Relaxed structures: amorphous Sn58Mg20In16W6 oxide

A learned potential made each cell by melting and quenching, and DFT then relaxed it at 0 K.

A cell of the glass, with its volume free (In6Mg7O64Sn21W2), relaxed in r2SCAN+rVV10:
100
Lattice="10.8425 0 0 0 10.8425 0 0 0 10.8425" pbc="T T T"
O 5.537 0.192 0.029
O 3.465 5.535 0.01
O 8.564 8.006 0.241
In 9.575 9.999 0.182
O 6.035 2.767 0.452
Mg 1.336 1.685 0.621
Sn 9.568 4.419 0.848
O 10.648 6.124 0.932
O 6.177 8.749 1.065
Mg 3.989 7.125 1.163
O 0.229 9.021 1.249
Sn 2.179 9.69 1.336
O 7.993 0.352 1.392
O 1.534 3.818 1.552
O 10 2.709 1.732
In 7.227 7.067 1.835
Sn 5.859 10.414 1.98
W 5.525 2.831 2.133
O 8.284 5.282 2.202
O 1.402 0.538 2.326
O 3.749 2.344 2.333
Sn 10.825 7.423 2.449
O 2.312 7.925 2.366
O 5.292 4.514 2.607
O 3.879 10.242 2.562
Sn 8.844 1.536 2.808
O 5.306 7.048 2.782
O 7.393 2.972 2.867
O 8.885 7.941 2.967
O 5.857 1.229 3.13
W 1.524 4.25 3.288
O 10.813 5.13 3.309
O 2.879 5.396 3.389
Sn 2.875 0.938 3.598
O 6.523 9.815 3.839
Sn 8.269 4.449 4.037
Sn 4.841 5.776 4.213
O 9.109 0.279 4.32
O 1.665 2.685 4.278
O 0.591 7.657 4.309
Mg 2.446 8.391 4.36
O 9.369 2.839 4.556
In 8.301 9.018 4.649
O 6.577 4.986 4.941
O 2.201 10.327 4.948
O 4.168 1.301 5.204
O 9.016 5.924 5.162
Sn 5.998 0.316 5.264
O 3.844 7.231 5.386
O 1.193 5.006 5.589
O 6.798 7.767 5.743
O 4.145 4.591 5.756
O 6.898 2.029 5.872
Sn 10.741 6.653 5.916
Sn 8.874 1.459 6.09
O 9.522 8.307 6.229
O 4.753 9.816 6.188
Mg 0.991 3.156 6.263
O 7.667 10.419 6.391
Sn 3.093 0.136 6.632
Mg 5.91 3.802 6.564
Sn 2.793 5.782 6.694
Sn 7.79 6.337 6.81
O 1.486 7.375 6.843
Sn 5.118 7.992 6.957
O 2.066 1.795 7.167
O 10.142 2.829 7.21
O 7.681 4.343 7.21
O 10.015 0.309 7.325
O 5.929 6.23 7.591
O 9.755 5.894 7.702
Sn 9.018 9.494 7.807
O 2.253 4.375 8.088
O 3.651 6.954 8.149
O 4.37 0.919 8.238
O 2.677 9.81 8.182
O 5.035 3.694 8.391
O 7.986 7.77 8.384
Sn 3.372 2.651 8.484
Sn 9.082 3.997 8.545
O 5.405 9.024 8.757
Mg 10.328 1.505 8.885
In 1.823 8.11 8.869
O 10.517 8.839 9.095
O 8.477 2.243 9.271
In 4.984 5.538 9.374
O 0.995 6.403 9.546
O 7.973 10.212 9.507
In 9.809 6.908 9.732
Sn 4.05 10.308 9.697
O 10.742 3.813 10.023
Sn 6.866 8.437 9.998
O 8.509 5.171 10.133
O 2.467 2.813 10.209
Sn 1.765 4.712 10.215
Mg 7.176 1.207 10.282
O 10.74 0.73 10.55
O 6.056 6.668 10.695
O 3.223 8.585 10.676
O 2.634 0.27 10.833

A cell of the glass, with its volume free (In6Mg7O64Sn21W2), relaxed in r2SCAN+rVV10:
100
Lattice="10.8321 0 0 0 10.8321 0 0 0 10.8321" pbc="T T T"
Sn 0.295 0.315 0.06
O 2.765 9.144 0.122
O 5.148 10.251 0.311
O 3.038 3.931 0.403
O 3.891 6.615 0.372
O 8.674 10.238 0.379
O 0.288 4.037 0.5
Sn 6.871 0.235 0.628
In 9.28 2.884 0.613
O 1.039 6.669 0.609
O 9.111 7.117 0.592
O 7.236 2.17 0.886
Sn 7.293 6.155 0.928
Mg 4.477 8.463 1.251
O 5.853 4.696 1.466
O 6.403 7.891 1.548
O 0.274 9.664 1.463
O 10.28 1.342 1.576
Mg 10.538 7.618 2.019
In 1.724 4.406 2.064
Sn 9.43 10.551 2.4
O 7.463 0.085 2.626
Sn 6.71 3.121 2.632
O 8.688 3.54 2.588
Mg 1.9 9.649 2.639
O 7.956 5.99 2.815
O 9.096 8.674 2.928
O 5.338 1.524 2.96
O 3.629 8.86 3.002
O 0.047 5.832 3.076
O 3.401 3.465 3.184
O 2.731 5.991 3.166
O 1.904 0.649 3.427
O 0.54 3.257 3.439
Sn 7.349 7.784 3.375
O 0.741 8.417 3.736
Sn 3.574 1.584 3.947
Sn 4.296 5.1 4.023
Sn 9.777 4.418 4.096
O 5.429 6.776 4.221
O 6.262 9.211 4.237
O 10.094 0.086 4.277
O 5.896 4.005 4.26
Sn 6.407 0.353 4.401
Sn 1.4 6.738 4.443
O 7.453 2.045 4.541
Sn 0.559 1.634 4.696
Sn 4.433 8.595 4.804
Mg 9.932 8.94 4.807
O 4.449 10.818 4.983
O 8.35 7.835 5.18
O 8.259 4.833 5.307
O 2.504 2.151 5.556
O 10.153 2.929 5.634
O 0.18 5.8 5.71
O 2.83 7.598 5.656
O 3.463 4.915 5.904
Sn 6.97 3.401 5.968
In 7.117 6.58 6.128
O 7.062 0.028 6.324
O 10.814 8.612 6.634
O 0.381 0.759 6.71
O 5.291 2.462 6.69
O 5.3 7.653 6.695
O 6.196 4.988 7.081
Sn 3.385 3.138 7.151
Sn 3.579 6.476 7.289
Sn 10.54 6.414 7.535
In 10.239 2.791 7.73
O 8.057 3.094 7.736
O 8.468 6.29 7.746
W 0.315 10.068 7.669
O 9.169 10.543 7.836
O 1.53 3.162 7.921
O 2.064 10.022 8.052
W 7.302 10.42 8.054
O 1.709 6.589 8.19
O 5.453 10.089 8.341
O 3.785 4.815 8.54
Mg 5.704 2.109 8.632
O 10.37 4.726 8.668
Sn 7.431 4.822 8.745
O 3.77 1.841 8.826
O 3.853 7.794 8.8
Mg 5.739 8.053 8.754
O 7.581 8.752 8.814
O 7.146 0.91 9.33
O 10.393 7.36 9.255
O 10.808 9.793 9.497
In 3.595 10.616 9.582
O 10.414 1.912 9.725
O 6.016 3.679 9.658
In 1.883 2.872 9.914
O 6.361 6.307 9.867
Sn 2.356 7.401 10.09
Mg 9.148 8.641 10.071
Sn 4.649 4.892 10.495
Sn 10.337 5.727 10.473
O 8.464 4.711 10.593
O 2.124 0.972 10.756

A cell of the glass, with its volume free (In6Mg8O65Sn21W2), relaxed in r2SCAN+rVV10:
102
Lattice="10.8033 0 0 0 10.8033 0 0 0 10.8033" pbc="T T T"
O 10.094 1.135 0.016
Sn 9.752 7.725 0.035
Mg 9.78 3.141 0.39
In 1.834 5.706 0.525
O 6.535 4.786 0.56
O 3.521 0.119 0.702
O 5.658 7.513 0.734
O 8.961 9.521 0.736
O 5.503 2.245 1.097
O 2.404 2.563 1.093
Sn 4.745 4.177 1.333
Sn 7.137 8.723 1.264
O 6.357 10.588 1.266
O 0.382 7.042 1.39
O 8.456 7.126 1.546
O 3.617 5.848 1.606
O 1.077 10.115 1.671
Sn 10.021 0.246 1.812
O 9.258 4.352 1.915
O 3.41 8.51 2.023
O 8.492 1.588 2.106
Mg 7.531 5.38 2.151
O 1.237 4.642 2.409
O 0.136 2.192 2.454
Sn 6.532 1.295 2.579
Sn 3.141 10.358 2.593
Sn 4.794 7.241 2.682
W 1.821 2.884 2.771
Mg 0.634 8.612 2.915
O 5.668 5.393 3.01
Sn 10.312 5.69 3.018
O 3.882 3.42 3.128
O 6.562 8.316 3.138
O 2.285 1.136 3.421
O 9.753 9.844 3.431
O 6.8 3.085 3.542
O 4.776 0.451 3.695
In 9.046 2.807 3.779
O 8.26 5.966 3.894
Mg 8.507 7.916 3.904
O 10.487 7.359 3.968
O 7.402 0.292 4.178
O 2.183 9.166 4.233
Sn 5.366 4.148 4.649
O 10.153 4.405 4.609
O 1.874 3.237 4.714
O 4.301 7.502 4.679
O 1.884 6.212 4.934
O 10.066 1.368 4.971
Mg 3.28 1.799 4.959
W 2.527 7.805 5.448
Sn 9.153 10.417 5.38
Sn 5.916 0.576 5.453
O 5.043 2.364 5.693
Sn 8.449 5.084 5.667
O 8.621 8.596 5.742
O 6.449 5.412 5.839
O 8.144 3.147 5.961
O 4.003 4.839 6.088
Sn 1.983 4.571 6.233
O 2.172 1.059 6.363
Mg 5.355 6.969 6.493
O 1.217 8.412 6.647
O 7.554 0.449 6.703
Sn 0.293 1.677 6.664
O 4.949 10.477 6.912
O 0.258 3.655 6.956
O 3.512 7.579 7.014
O 10.515 10.566 7.016
O 9.09 5.904 7.346
O 6.542 8.201 7.407
O 1.296 5.852 7.618
Mg 8.47 7.824 7.611
In 3.127 0.124 7.899
In 7.763 2.356 7.879
O 2.685 3.446 7.898
In 4.523 4.316 8.221
Sn 6.697 10.001 8.171
O 9.74 1.87 8.266
O 6.487 3.82 8.494
Sn 10.506 4.887 8.532
Sn 1.545 7.728 8.515
O 5.433 6.164 8.747
O 8.606 9.562 8.713
Sn 10.101 0.033 9.091
O 2.853 9.251 9.071
O 1.419 0.892 9.219
O 6.796 0.99 9.229
O 4.014 1.551 9.211
O 0.022 6.624 9.542
O 8.928 4.214 9.63
Sn 7.191 5.381 9.586
O 8.13 7.151 9.651
O 5.503 9.614 9.738
Sn 2.347 2.669 9.783
In 4.533 7.786 9.767
O 0.29 9.127 9.787
O 2.716 6.818 9.851
O 0.779 3.989 10.181
O 3.743 4.1 10.323
Sn 5.241 0.695 10.564
Mg 1.895 10.163 10.623

A cell of the glass, with its volume free (In6Mg7O64Sn21W2), relaxed in r2SCAN+rVV10:
100
Lattice="10.9254 0 0 0 10.9254 0 0 0 10.9254" pbc="T T T"
O 9.645 2.808 0.077
O 1.526 4.7 0.184
O 9.693 6.495 0.153
O 2.987 1.224 0.439
Mg 0.154 9.518 0.4
Sn 0.407 1.791 0.588
O 1.84 8.346 0.611
In 6.033 4.975 0.74
Sn 9.309 4.661 0.844
Sn 3.137 3.35 0.883
O 5.233 10.158 1.049
In 0.783 6.499 1.081
O 10.812 0.167 1.361
O 7.643 1.653 1.512
O 4.07 5.04 1.474
O 7.905 8.504 1.569
O 1.5 2.792 1.944
O 7.68 4.579 1.969
Sn 4.077 0.494 2.064
O 10.618 5.082 2.193
O 4.365 2.459 2.288
O 10.837 8.401 2.28
In 5.947 8.556 2.308
O 5.99 6.43 2.775
O 2.038 6.519 2.819
Sn 1.986 8.604 2.807
O 9.915 2.486 2.888
O 4.006 8.189 2.898
O 2.531 10.594 3.028
W 8.375 1.689 3.16
Sn 4.003 6.128 3.249
Mg 0.487 3.78 3.31
Sn 8.978 8.471 3.314
O 8.744 10.827 3.336
O 5.442 0.424 3.607
O 7.229 2.964 3.922
Sn 7.36 5.174 3.941
O 8.666 6.615 3.852
O 6.946 8.954 4.148
In 5.12 2.476 4.35
O 5.275 4.586 4.33
O 3.077 2.012 4.832
O 1.95 8.72 4.835
Mg 10.002 0.023 4.95
O 1.395 4.386 4.949
O 9.589 4.45 4.942
O 9.912 9.043 4.938
O 8.879 1.552 5.22
O 3.689 6.338 5.227
In 2.598 0.007 5.276
Sn 6.085 10.334 5.301
O 4.28 9.877 5.879
O 6.049 1.385 5.961
W 10.83 4.715 6.142
O 7.139 5.144 6.108
Mg 3.538 8.089 6.095
O 0.654 10.783 6.075
Sn 0.471 8.643 6.235
Sn 5.123 5.429 6.344
O 0.057 6.567 6.324
Sn 2.422 3.125 6.372
O 0.3 2.85 6.56
Sn 7.835 1.493 6.881
O 4.32 3.665 6.887
O 7.449 10.36 6.883
O 5.198 7.363 7.035
O 2.401 1.353 7.39
O 2.117 8.385 7.416
O 1.762 4.732 7.46
Mg 0.365 1.227 7.653
O 10.07 8.724 7.725
O 9.791 4.766 7.782
O 9.436 0.788 7.937
O 7.31 2.9 8.224
Sn 7.804 4.937 8.157
Mg 10.221 6.831 8.336
O 5.801 5.23 8.478
Sn 8.681 9.932 8.529
O 8.263 6.796 8.739
Mg 5.092 3.115 8.781
O 4.687 1.092 9.004
Sn 5.435 7.312 9.003
Sn 2.739 0.965 9.345
Sn 2.189 5.136 9.311
O 6.967 8.9 9.313
O 0.939 6.805 9.446
Sn 2.361 8.35 9.429
O 4.304 8.993 9.376
O 3.561 6.579 9.472
O 0.954 1.918 9.593
O 1.609 10.216 9.596
O 7.528 0.519 9.723
O 3.366 3.497 9.741
In 5.666 10.489 9.959
O 7.938 4.469 10.234
O 9.486 9.188 10.229
Sn 7.659 2.35 10.459
Sn 8.166 7.723 10.636
O 5.806 3.081 10.717
O 6.254 6.907 10.848

A cell of the glass, with its volume free (In6Mg7O64Sn21W2), relaxed in r2SCAN+rVV10:
100
Lattice="10.8103 0 0 0 10.8103 0 0 0 10.8103" pbc="T T T"
O 10.242 7.321 0.013
O 9.412 4.272 0.124
Sn 2.858 2.853 0.378
Sn 3.227 10.057 0.591
O 2.158 0.99 0.905
O 9.774 1.96 1.035
O 1.075 3.842 0.958
Sn 7.641 4.798 1.008
In 0.073 0.104 1.124
Sn 6.105 1.504 1.079
O 1.978 6.401 1.064
O 9.041 9.836 1.062
Sn 5.703 7.48 1.526
O 1.465 9.32 1.534
O 4.661 0.335 1.793
O 6.541 3.307 1.839
O 4.075 8.653 1.824
W 10.476 3.418 1.983
O 3.512 3.885 2.015
O 6.771 5.952 2.363
O 7.342 0.785 2.557
O 9.103 4.521 2.603
Sn 2.432 5.551 2.724
O 6.626 8.812 2.765
Sn 8.529 9.609 2.928
O 4.346 6.328 2.989
In 5.378 4.428 3.227
O 9.908 7.971 3.219
O 0.337 2.418 3.286
Sn 4.827 9.792 3.345
O 10.433 10.544 3.267
O 0.608 4.921 3.424
Sn 1.033 8.975 3.508
O 2.05 7.253 4.043
O 2.91 10.118 3.964
In 9.795 6.152 4.245
Sn 7.092 1.321 4.478
O 5.796 2.818 4.487
O 3.209 4.636 4.579
O 5.533 0.102 4.84
O 4.975 8.359 4.837
O 8.078 10.245 4.764
In 1.362 3.55 4.958
Sn 3.944 6.656 5.044
O 2.886 1.905 5.194
Mg 9.897 0.222 5.268
O 8.782 1.945 5.252
O 5.541 5.39 5.321
O 0.982 10.129 5.342
O 8.718 4.963 5.591
W 2.55 0.186 5.764
Mg 4.411 3.231 5.76
O 10.472 7.422 5.809
O 7.411 7.813 6.05
Sn 6.042 9.366 6.245
O 0.266 2.663 6.432
O 1.375 5.056 6.502
O 3.876 10.116 6.612
Sn 7.029 5.564 6.653
Sn 9.138 3.186 6.814
O 3.237 7.197 6.782
Sn 1.235 6.984 7.03
O 9.789 10.097 6.957
Sn 9.02 8.331 7.196
O 7.206 3.611 7.326
O 6.553 0.081 7.415
O 1.853 0.674 7.378
O 4.331 2.712 7.63
O 1.566 8.783 7.939
O 5.535 5.572 8.142
O 8.063 6.453 8.122
O 5.5 8.491 8.107
Mg 0.034 0.314 8.198
In 1.267 3.907 8.232
Mg 3.539 8.836 8.17
O 9.457 1.739 8.28
O 10.392 7.329 8.335
O 10.019 4.372 8.358
Mg 3.39 1.283 8.63
O 8.155 8.994 8.946
Sn 5.377 3.75 8.951
O 1.623 6.063 9.008
Sn 6.406 10.054 9.237
Mg 6.363 7.032 9.274
O 1.891 2.386 9.428
Sn 9.48 5.893 9.527
O 4.175 10.483 9.587
Sn 0.787 8.348 9.782
O 3.575 4.363 9.876
O 0.361 10.283 9.943
In 8.661 2.392 9.958
O 7.025 3.749 10.103
O 2.844 8.312 10.132
O 7.155 0.851 10.325
Sn 3.138 6.25 10.323
O 4.709 2.205 10.509
O 7.815 6.456 10.687
O 5.065 6.392 10.786
Mg 8.484 8.402 10.783
O 6.407 8.702 10.802

A cell of the glass, with its volume free (In4Mg7O62Sn20W3), relaxed in r2SCAN+rVV10:
96
Lattice="10.7228 0 0 0 10.7228 0 0 0 10.7228" pbc="T T T"
O 5.29 2.817 0.055
Sn 3.33 9.045 0.06
O 1.803 7.506 0.219
O 0.092 5.317 0.377
W 9.064 1.66 0.53
O 2.471 0.329 0.597
O 3.056 4.756 0.574
Sn 9.132 6.581 0.764
O 4.68 7.312 0.863
Sn 1.235 3.846 1.034
O 7.417 7.647 1.049
Mg 6.601 10.643 1.142
O 0.108 2.16 1.38
O 5.954 5.218 1.462
O 8.167 2.988 1.568
O 8.768 0.26 1.779
Sn 6.18 3.147 1.838
O 10.368 7.696 1.933
O 2.815 8.763 2.086
Sn 4 5.417 2.157
W 1.413 7.58 2.276
Sn 1.672 1.021 2.367
O 8.529 5.607 2.412
O 2.236 2.973 2.515
O 1.933 5.838 2.491
Sn 6.046 7.655 2.461
O 6.056 1.322 2.56
O 6.051 9.567 2.625
O 4.707 3.813 3.131
O 0.763 10.183 3.057
O 3.388 0.563 3.398
O 4.449 6.825 3.45
Mg 9.587 10.372 3.475
O 10.264 3.837 3.804
W 8.812 4.847 3.997
Sn 5.36 0.1 4.077
O 1.396 7.831 4.078
Mg 2.44 9.617 4.216
In 3.48 2.582 4.283
O 6.834 7.278 4.305
O 7.381 3.954 4.573
O 9.607 8.707 4.641
O 4.335 9.212 4.743
O 1.404 1.71 4.755
O 9.429 0.859 5.048
O 9.33 6.101 5.133
O 7.134 10.33 5.171
O 4.934 1.559 5.42
Sn 4.939 7.372 5.392
In 0.777 3.721 5.551
Sn 7.869 8.457 5.557
O 1.159 5.76 5.805
Sn 0.195 7.557 5.829
O 4.99 5.453 5.978
O 1.357 9.641 6.009
O 2.831 3.496 6.052
Sn 0.36 0.816 6.272
Mg 6.43 4.155 6.394
O 3.218 7.494 6.399
Sn 8.09 0.794 6.582
O 6.218 8.201 6.722
O 10.32 2.687 6.843
In 3.063 5.436 6.802
Mg 3.652 1.468 6.987
O 9.12 7.941 7.07
O 7.426 2.518 7.347
O 7.787 5.067 7.361
O 4.123 10.311 7.526
O 9.701 10.653 7.523
Sn 2.595 9.016 7.574
O 1.802 1.148 7.716
O 0.942 7.756 7.819
O 6.849 0.017 8.053
Mg 9.15 3.679 8.053
O 4.498 2.618 8.255
O 10.219 5.409 8.337
Sn 8.503 6.534 8.39
Sn 5.613 9.224 8.483
O 2.401 5.175 8.741
In 6.255 1.843 9.046
O 3.892 8.122 9.004
Mg 10.247 9.418 9.016
O 5.154 5.218 9.126
O 6.889 7.737 9.136
O 1.718 9.684 9.305
Sn 0.895 6.375 9.387
Sn 1.404 0.952 9.679
Sn 3.803 3.858 9.652
O 9.311 2.75 9.819
O 9.806 7.618 9.838
O 1.963 2.835 10.108
O 10.31 0.341 10.248
O 7.988 5.541 10.182
Sn 6.099 6.35 10.392
O 5.168 9.971 10.437
O 7.459 1.02 10.504
